Relaxed structures from a DFT study of C on Si's site at the Frank partial of interstitial type in Si (Fd-3m)

They can include metastable forms and reference structures, such as a clean host or a free molecule. Learned potentials proposed many of the starting structures, and made any amorphous part.

The defect in the dipole's cell (CSi623), relaxed in r2SCAN:
624
Lattice="20.0514 -20.3168 -0.0005 20.2121 20.3168 -0.0013 0 0 15.3992" pbc="T T T"
Si 25.361 -12.384 0.02
Si 18.645 -9.768 0.019
Si 14.115 -9.173 0.004
Si 20.895 -9.013 0.039
Si 14.133 -6.779 0.042
Si 32.292 -3.818 0.009
Si 32.731 -1.529 0.027
Si 25.561 6.785 0.042
Si 18.793 9.028 0.039
Si 25.578 9.178 0.002
Si 21.043 9.774 0.017
Si 14.336 12.401 0.015
Si 16.603 12.995 0.003
Si 25.38 -10.038 0.058
Si 27.665 -9.502 0.102
Si 27.669 -7.115 0.119
Si 20.922 -6.66 0.079
Si 29.936 -6.527 0.128
Si 23.203 -5.968 0.1
Si 16.367 -5.902 0.067
Si 23.247 -3.591 0.139
Si 16.381 -3.521 0.118
Si 11.798 -2.816 0.12
Si 18.66 -2.738 0.128
Si 21.035 2.753 0.128
Si 27.901 2.822 0.122
Si 23.314 3.533 0.117
Si 16.45 3.607 0.14
Si 23.326 5.913 0.066
Si 16.492 5.984 0.099
Si 9.776 6.567 0.132
Si 18.77 6.676 0.079
Si 12.039 7.15 0.119
Si 12.036 9.534 0.102
Si 14.322 10.059 0.055
Si 29.971 -4.121 0.176
Si 25.535 -2.88 0.166
Si 18.711 -0.365 0.192
Si 20.987 0.38 0.192
Si 14.163 2.897 0.167
Si 9.757 4.168 0.177
Si 25.54 -0.459 0.275
Si 14.173 0.474 0.28
Si 11.913 -0.297 0.425
Si 27.809 0.307 0.428
Si 8.293 -1.342 1.47
Si 31.434 1.35 1.482
Si 6.004 -1.137 1.596
Si 33.686 0.85 1.61
Si 19.748 -19.145 1.75
Si 35.491 -1.781 1.72
C 33.718 -1.061 1.657
Si 5.952 1.125 1.655
Si 3.843 1.958 1.738
Si 37.812 1.973 1.731
Si 22.078 18.347 1.729
Si 19.933 19.162 1.747
Si 17.567 -16.005 1.836
Si 6.383 -4.77 1.839
Si 8.502 -3.638 1.838
Si 31.213 3.643 1.839
Si 33.308 4.782 1.839
Si 22.126 16.007 1.833
Si 24.118 -16.059 1.868
Si 19.759 -15.205 1.854
Si 13.081 -13.211 1.868
Si 26.443 -13.247 1.944
Si 19.755 -12.875 1.897
Si 15.263 -12.239 1.887
Si 21.989 -12.142 1.919
Si 15.273 -9.881 1.925
Si 10.809 -9.584 1.891
Si 17.5 -9.022 1.946
Si 10.855 -7.203 1.887
Si 33.338 -4.773 1.889
Si 35.579 -4.129 1.855
Si 6.362 4.743 1.897
Si 28.839 7.204 1.888
Si 22.191 9.033 1.945
Si 28.886 9.584 1.891
Si 24.42 9.888 1.924
Si 17.699 12.168 1.917
Si 24.428 12.245 1.885
Si 19.936 12.887 1.895
Si 13.254 13.232 1.944
Si 26.612 13.22 1.865
Si 19.931 15.217 1.851
Si 28.741 -10.431 2.03
Si 22.013 -9.807 1.961
Si 24.289 -9.175 1.985
Si 31 -7.48 2.039
Si 24.314 -6.812 2.021
Si 17.518 -6.659 1.988
Si 26.595 -6.188 2.046
Si 12.976 -6.037 1.971
Si 19.781 -5.882 2.007
Si 12.966 -3.599 2.035
Si 19.814 -3.518 2.049
Si 15.227 -2.738 2.05
Si 24.469 2.75 2.049
Si 19.882 3.533 2.049
Si 26.729 3.607 2.034
Si 19.912 5.897 2.007
Si 26.717 6.044 1.97
Si 13.106 6.213 2.047
Si 22.175 6.671 1.987
Si 15.386 6.831 2.021
Si 8.694 7.504 2.041
Si 15.407 9.195 1.984
Si 17.68 9.83 1.96
Si 10.953 10.455 2.031
Si 26.631 -3.782 2.081
Si 28.909 -3.128 2.129
Si 22.103 -2.785 2.067
Si 22.132 -0.408 2.122
Si 17.57 0.423 2.124
Si 17.594 2.8 2.068
Si 10.79 3.158 2.136
Si 13.069 3.803 2.083
Si 15.303 -0.341 2.177
Si 24.402 0.354 2.172
Si 28.846 -0.699 2.432
Si 10.875 0.717 2.425
Si 32.721 -1.511 3.278
Si 8.823 -0.072 3.332
Si 30.922 0.044 3.316
Si 5.026 -1.928 3.544
Si 34.639 1.859 3.505
Si 2.87 -1.159 3.644
Si 36.749 -1.141 3.6
Si 7.153 1.596 3.574
Si 18.855 18.357 3.633
Si 20.759 -18.341 3.679
Si 2.844 1.155 3.662
Si 36.813 1.167 3.651
Si 34.502 4.162 3.728
Si 20.834 -15.999 3.775
Si 16.452 -15.257 3.76
Si 23.051 -15.258 3.797
Si 16.422 -12.929 3.807
Si 23.083 -12.943 3.841
Si 18.636 -12.111 3.825
Si 11.955 -10.243 3.818
Si 9.707 -6.547 3.803
Si 5.179 -4.217 3.754
Si 9.726 -4.155 3.787
Si 32.302 -3.782 3.751
Si 7.445 3.883 3.818
Si 29.973 4.15 3.783
Si 29.989 6.543 3.801
Si 32.122 7.708 3.797
Si 27.74 10.243 3.816
Si 21.047 12.114 3.824
Si 27.783 12.609 3.795
Si 23.261 12.92 3.807
Si 16.602 12.998 3.823
Si 23.223 15.242 3.764
Si 16.618 15.323 3.767
Si 18.847 16.018 3.763
Si 25.363 -12.381 3.87
Si 25.383 -10.034 3.908
Si 18.645 -9.767 3.867
Si 14.115 -9.172 3.853
Si 20.895 -9.012 3.888
Si 14.133 -6.779 3.892
Si 20.922 -6.66 3.928
Si 23.202 -5.968 3.949
Si 16.368 -5.902 3.917
Si 23.326 5.913 3.916
Si 16.492 5.984 3.95
Si 18.77 6.675 3.928
Si 25.561 6.785 3.892
Si 18.793 9.028 3.887
Si 25.578 9.178 3.852
Si 21.043 9.773 3.867
Si 14.322 10.058 3.91
Si 14.337 12.4 3.872
Si 27.669 -9.496 3.951
Si 27.676 -7.106 3.967
Si 29.946 -6.51 3.979
Si 29.982 -4.097 4.013
Si 23.247 -3.591 3.988
Si 16.382 -3.521 3.968
Si 25.534 -2.88 4.015
Si 11.798 -2.816 3.97
Si 18.661 -2.738 3.978
Si 18.713 -0.365 4.041
Si 20.99 0.38 4.04
Si 21.035 2.753 3.978
Si 27.898 2.825 3.969
Si 14.163 2.896 4.018
Si 23.314 3.532 3.967
Si 16.45 3.607 3.99
Si 9.757 4.168 4.027
Si 9.776 6.567 3.981
Si 12.039 7.15 3.968
Si 12.037 9.534 3.951
Si 25.531 -0.459 4.125
Si 14.173 0.473 4.13
Si 11.912 -0.297 4.276
Si 27.791 0.314 4.276
Si 8.294 -1.343 5.321
Si 31.416 1.319 5.317
Si 6.006 -1.136 5.445
Si 33.736 -1.13 5.396
Si 33.7 1.129 5.45
Si 5.953 1.126 5.504
Si 19.742 -19.149 5.595
Si 35.849 -1.928 5.582
Si 3.844 1.958 5.587
Si 37.812 1.982 5.584
Si 22.045 18.352 5.563
Si 19.885 19.156 5.567
Si 24.119 -16.059 5.718
Si 17.558 -15.996 5.683
Si 19.753 -15.203 5.702
Si 13.086 -13.237 5.709
Si 19.754 -12.873 5.746
Si 15.262 -12.243 5.735
Si 10.808 -9.583 5.742
Si 10.855 -7.203 5.738
Si 6.383 -4.77 5.689
Si 33.336 -4.689 5.711
Si 35.633 -4.227 5.717
Si 8.502 -3.639 5.689
Si 31.194 3.62 5.68
Si 6.363 4.744 5.747
Si 33.314 4.747 5.673
Si 28.841 7.201 5.736
Si 28.887 9.582 5.74
Si 24.428 12.245 5.736
Si 19.933 12.891 5.742
Si 26.612 13.22 5.716
Si 19.927 15.222 5.695
Si 22.122 16.011 5.678
Si 26.444 -13.246 5.794
Si 21.989 -12.142 5.768
Si 15.272 -9.884 5.773
Si 22.012 -9.807 5.81
Si 24.288 -9.176 5.834
Si 17.5 -9.023 5.795
Si 17.518 -6.66 5.837
Si 12.976 -6.038 5.821
Si 26.718 6.044 5.821
Si 22.176 6.671 5.838
Si 22.191 9.033 5.795
Si 15.407 9.195 5.836
Si 17.678 9.837 5.803
Si 24.421 9.888 5.774
Si 17.694 12.177 5.754
Si 13.253 13.292 5.779
Si 28.744 -10.428 5.879
Si 31.007 -7.473 5.887
Si 24.312 -6.812 5.869
Si 26.593 -6.189 5.895
Si 19.781 -5.882 5.856
Si 26.634 -3.783 5.928
Si 12.966 -3.599 5.885
Si 19.814 -3.518 5.898
Si 22.103 -2.785 5.917
Si 15.227 -2.738 5.9
Si 17.594 2.801 5.918
Si 24.47 2.75 5.899
Si 19.882 3.533 5.899
Si 26.731 3.607 5.886
Si 13.068 3.803 5.933
Si 19.913 5.897 5.857
Si 13.105 6.213 5.897
Si 15.386 6.831 5.872
Si 8.695 7.507 5.89
Si 10.957 10.461 5.878
Si 28.913 -3.13 5.978
Si 22.131 -0.408 5.973
Si 15.304 -0.341 6.027
Si 17.572 0.423 5.974
Si 24.4 0.354 6.025
Si 10.79 3.157 5.987
Si 28.821 -0.697 6.279
Si 10.873 0.716 6.277
Si 8.82 -0.073 7.184
Si 30.873 0.076 7.191
Si 5.014 -1.926 7.386
Si 32.544 -1.588 7.367
Si 7.151 1.596 7.425
Si 34.659 1.923 7.402
Si 20.757 -18.346 7.525
Si 2.853 -1.16 7.481
Si 36.836 -1.137 7.514
Si 2.842 1.154 7.509
Si 36.816 1.172 7.501
Si 18.919 18.357 7.525
Si 20.829 -16.003 7.622
Si 23.046 -15.262 7.645
Si 16.463 -15.234 7.615
Si 5.177 -4.215 7.602
Si 9.725 -4.156 7.638
Si 29.973 4.147 7.632
Si 34.509 4.214 7.601
Si 29.992 6.539 7.649
Si 32.128 7.698 7.64
Si 27.783 12.607 7.646
Si 23.22 15.245 7.61
Si 16.645 15.279 7.642
Si 18.859 16.016 7.621
Si 16.429 -12.913 7.657
Si 23.078 -12.948 7.69
Si 25.357 -12.389 7.719
Si 18.642 -12.103 7.675
Si 11.958 -10.25 7.664
Si 18.649 -9.761 7.717
Si 14.116 -9.174 7.702
Si 20.897 -9.009 7.738
Si 14.134 -6.78 7.741
Si 9.707 -6.548 7.654
Si 32.248 -3.866 7.651
Si 7.444 3.882 7.669
Si 25.562 6.785 7.743
Si 18.792 9.032 7.733
Si 25.578 9.178 7.703
Si 21.042 9.775 7.715
Si 27.741 10.241 7.667
Si 21.045 12.116 7.671
Si 14.332 12.42 7.71
Si 23.258 12.923 7.654
Si 16.613 12.967 7.687
Si 25.374 -10.045 7.757
Si 27.658 -9.512 7.801
Si 27.656 -7.129 7.816
Si 20.924 -6.658 7.778
Si 29.919 -6.545 7.827
Si 23.203 -5.967 7.798
Si 16.368 -5.903 7.766
Si 23.249 -3.591 7.838
Si 16.382 -3.521 7.817
Si 11.798 -2.817 7.82
Si 18.661 -2.738 7.828
Si 21.036 2.754 7.829
Si 27.897 2.822 7.822
Si 23.315 3.532 7.818
Si 16.45 3.608 7.84
Si 23.327 5.913 7.767
Si 16.492 5.985 7.8
Si 9.776 6.567 7.83
Si 18.769 6.679 7.776
Si 12.039 7.151 7.817
Si 12.037 9.535 7.8
Si 14.318 10.073 7.753
Si 29.938 -4.148 7.869
Si 25.536 -2.881 7.865
Si 18.714 -0.365 7.892
Si 20.991 0.38 7.892
Si 14.163 2.897 7.867
Si 9.756 4.168 7.876
Si 25.526 -0.46 7.981
Si 14.174 0.473 7.979
Si 11.913 -0.297 8.125
Si 27.785 0.309 8.133
Si 8.277 -1.344 9.17
Si 31.392 1.34 9.188
Si 5.985 -1.136 9.296
Si 33.677 1.133 9.303
Si 19.751 -19.146 9.449
Si 35.834 -1.943 9.434
Si 33.72 -1.128 9.357
Si 5.949 1.126 9.355
Si 3.838 1.954 9.438
Si 37.82 1.985 9.431
Si 22.081 18.351 9.429
Si 19.935 19.16 9.446
Si 17.561 -15.993 9.535
Si 6.38 -4.769 9.538
Si 8.498 -3.638 9.538
Si 31.191 3.637 9.54
Si 33.308 4.769 9.539
Si 22.129 16.01 9.532
Si 24.114 -16.062 9.568
Si 19.756 -15.204 9.553
Si 13.082 -13.222 9.567
Si 26.441 -13.249 9.644
Si 19.754 -12.873 9.597
Si 15.262 -12.238 9.587
Si 21.988 -12.143 9.618
Si 15.272 -9.881 9.625
Si 10.813 -9.592 9.591
Si 17.501 -9.021 9.646
Si 10.857 -7.209 9.587
Si 33.329 -4.722 9.586
Si 35.625 -4.242 9.563
Si 6.359 4.741 9.597
Si 28.846 7.196 9.588
Si 22.19 9.035 9.645
Si 28.889 9.578 9.59
Si 24.419 9.89 9.624
Si 17.701 12.161 9.616
Si 24.425 12.248 9.585
Si 19.936 12.888 9.595
Si 26.61 13.221 9.565
Si 13.25 13.27 9.64
Si 19.935 15.218 9.55
Si 28.739 -10.434 9.729
Si 22.011 -9.808 9.66
Si 24.286 -9.179 9.685
Si 31 -7.484 9.736
Si 24.309 -6.815 9.72
Si 17.519 -6.659 9.687
Si 26.589 -6.196 9.745
Si 12.977 -6.04 9.67
Si 19.782 -5.882 9.706
Si 12.967 -3.601 9.735
Si 19.816 -3.517 9.749
Si 15.227 -2.739 9.749
Si 19.881 3.535 9.749
Si 26.732 3.604 9.738
Si 19.911 5.902 9.706
Si 26.72 6.042 9.671
Si 13.105 6.214 9.746
Si 22.175 6.673 9.687
Si 15.384 6.838 9.72
Si 8.693 7.502 9.74
Si 15.404 9.205 9.684
Si 17.681 9.827 9.659
Si 10.953 10.453 9.729
Si 26.628 -3.788 9.781
Si 28.906 -3.145 9.833
Si 22.105 -2.785 9.767
Si 22.132 -0.408 9.827
Si 17.571 0.423 9.824
Si 24.471 2.749 9.751
Si 17.594 2.8 9.767
Si 10.79 3.158 9.835
Si 13.068 3.804 9.782
Si 15.304 -0.341 9.877
Si 24.401 0.353 9.882
Si 28.827 -0.711 10.132
Si 10.873 0.716 10.123
Si 8.819 -0.074 11.029
Si 30.875 0.073 11.059
Si 34.657 1.924 11.248
Si 5.013 -1.926 11.25
Si 32.544 -1.586 11.336
Si 36.815 1.172 11.34
Si 7.151 1.596 11.274
Si 20.757 -18.346 11.383
Si 2.853 -1.16 11.358
Si 36.838 -1.138 11.352
Si 2.842 1.154 11.365
Si 18.921 18.357 11.377
Si 20.828 -16.003 11.476
Si 23.045 -15.263 11.497
Si 16.462 -15.234 11.467
Si 16.429 -12.912 11.508
Si 23.077 -12.949 11.541
Si 18.642 -12.102 11.526
Si 11.958 -10.251 11.521
Si 9.707 -6.548 11.5
Si 5.178 -4.216 11.455
Si 9.725 -4.156 11.485
Si 32.249 -3.873 11.518
Si 7.444 3.882 11.518
Si 29.974 4.149 11.493
Si 34.509 4.214 11.457
Si 29.992 6.541 11.507
Si 32.129 7.697 11.502
Si 27.741 10.241 11.515
Si 21.045 12.116 11.526
Si 27.783 12.607 11.493
Si 23.258 12.923 11.508
Si 16.612 12.967 11.54
Si 23.221 15.245 11.466
Si 16.644 15.279 11.491
Si 18.859 16.016 11.47
Si 25.357 -12.39 11.57
Si 25.373 -10.046 11.608
Si 18.648 -9.761 11.568
Si 14.116 -9.175 11.554
Si 20.897 -9.009 11.588
Si 14.134 -6.78 11.592
Si 20.924 -6.658 11.628
Si 23.203 -5.967 11.649
Si 16.368 -5.903 11.617
Si 23.326 5.914 11.616
Si 16.491 5.986 11.647
Si 18.769 6.679 11.63
Si 25.562 6.785 11.591
Si 18.792 9.032 11.591
Si 25.578 9.178 11.551
Si 21.042 9.776 11.567
Si 14.318 10.072 11.61
Si 14.331 12.42 11.573
Si 27.657 -9.514 11.651
Si 27.654 -7.132 11.667
Si 29.918 -6.551 11.677
Si 29.939 -4.156 11.722
Si 23.249 -3.591 11.69
Si 16.382 -3.521 11.667
Si 25.537 -2.881 11.718
Si 11.798 -2.817 11.669
Si 18.661 -2.738 11.678
Si 18.712 -0.365 11.742
Si 20.988 0.38 11.742
Si 21.035 2.754 11.678
Si 27.902 2.818 11.673
Si 14.163 2.897 11.717
Si 23.315 3.533 11.668
Si 16.45 3.608 11.688
Si 9.756 4.168 11.726
Si 9.775 6.567 11.681
Si 12.039 7.15 11.668
Si 12.036 9.534 11.651
Si 25.537 -0.461 11.836
Si 14.173 0.474 11.828
Si 11.912 -0.297 11.973
Si 27.808 0.299 11.993
Si 8.294 -1.343 13.018
Si 6.006 -1.136 13.145
Si 31.408 1.322 13.063
Si 5.953 1.126 13.205
Si 33.697 1.134 13.159
Si 19.741 -19.148 13.303
Si 35.851 -1.93 13.281
Si 33.736 -1.122 13.317
Si 3.844 1.957 13.289
Si 37.811 1.985 13.276
Si 22.044 18.353 13.296
Si 19.884 19.157 13.327
Si 24.118 -16.06 13.418
Si 17.557 -15.995 13.387
Si 19.753 -15.203 13.405
Si 13.088 -13.238 13.426
Si 19.753 -12.873 13.447
Si 15.262 -12.244 13.439
Si 10.809 -9.584 13.44
Si 10.855 -7.203 13.436
Si 6.383 -4.771 13.388
Si 35.632 -4.229 13.41
Si 8.502 -3.639 13.387
Si 31.194 3.624 13.397
Si 6.363 4.743 13.446
Si 33.316 4.745 13.405
Si 28.842 7.201 13.439
Si 28.887 9.582 13.441
Si 24.428 12.245 13.435
Si 19.933 12.891 13.448
Si 26.612 13.22 13.414
Si 19.929 15.222 13.404
Si 22.123 16.011 13.386
Si 26.443 -13.247 13.494
Si 21.988 -12.143 13.469
Si 15.272 -9.884 13.476
Si 22.011 -9.807 13.511
Si 24.287 -9.178 13.535
Si 17.5 -9.024 13.496
Si 17.518 -6.66 13.538
Si 12.976 -6.038 13.52
Si 33.335 -4.696 13.458
Si 26.718 6.043 13.52
Si 22.175 6.671 13.537
Si 22.191 9.033 13.495
Si 15.407 9.196 13.532
Si 17.678 9.837 13.515
Si 24.42 9.888 13.473
Si 17.694 12.177 13.478
Si 13.25 13.288 13.502
Si 28.742 -10.43 13.58
Si 31.003 -7.479 13.588
Si 24.311 -6.814 13.571
Si 26.592 -6.193 13.596
Si 19.781 -5.883 13.557
Si 26.632 -3.787 13.633
Si 12.966 -3.599 13.584
Si 19.814 -3.518 13.599
Si 22.103 -2.785 13.617
Si 15.227 -2.738 13.599
Si 24.47 2.749 13.6
Si 17.593 2.801 13.616
Si 19.881 3.533 13.598
Si 26.732 3.605 13.585
Si 13.069 3.804 13.632
Si 19.912 5.898 13.556
Si 13.105 6.213 13.596
Si 15.386 6.832 13.569
Si 8.694 7.505 13.591
Si 10.956 10.456 13.58
Si 28.914 -3.149 13.685
Si 22.13 -0.408 13.674
Si 15.303 -0.341 13.726
Si 17.57 0.423 13.673
Si 24.399 0.354 13.727
Si 10.79 3.158 13.685
Si 28.874 -0.722 13.998
Si 10.875 0.717 13.974
Si 8.823 -0.073 14.881
Si 30.946 0.037 14.949
Si 5.027 -1.928 15.091
Si 7.153 1.596 15.124
Si 20.758 -18.341 15.228
Si 2.871 -1.159 15.195
Si 2.843 1.155 15.212
Si 36.814 1.17 15.187
Si 34.632 1.852 15.153
Si 20.834 -15.999 15.323
Si 16.449 -15.26 15.323
Si 23.05 -15.259 15.345
Si 5.179 -4.217 15.303
Si 9.726 -4.155 15.336
Si 36.754 -1.137 15.256
Si 29.972 4.151 15.341
Si 34.498 4.158 15.332
Si 32.122 7.707 15.345
Si 27.783 12.609 15.344
Si 23.222 15.242 15.313
Si 18.85 16.016 15.327
Si 18.855 18.357 15.27
Si 16.421 -12.932 15.359
Si 23.081 -12.944 15.39
Si 18.635 -12.112 15.376
Si 11.955 -10.243 15.366
Si 9.707 -6.547 15.352
Si 7.445 3.882 15.368
Si 29.988 6.543 15.356
Si 27.74 10.243 15.365
Si 21.047 12.114 15.374
Si 23.26 12.92 15.356
Si 16.624 15.319 15.362
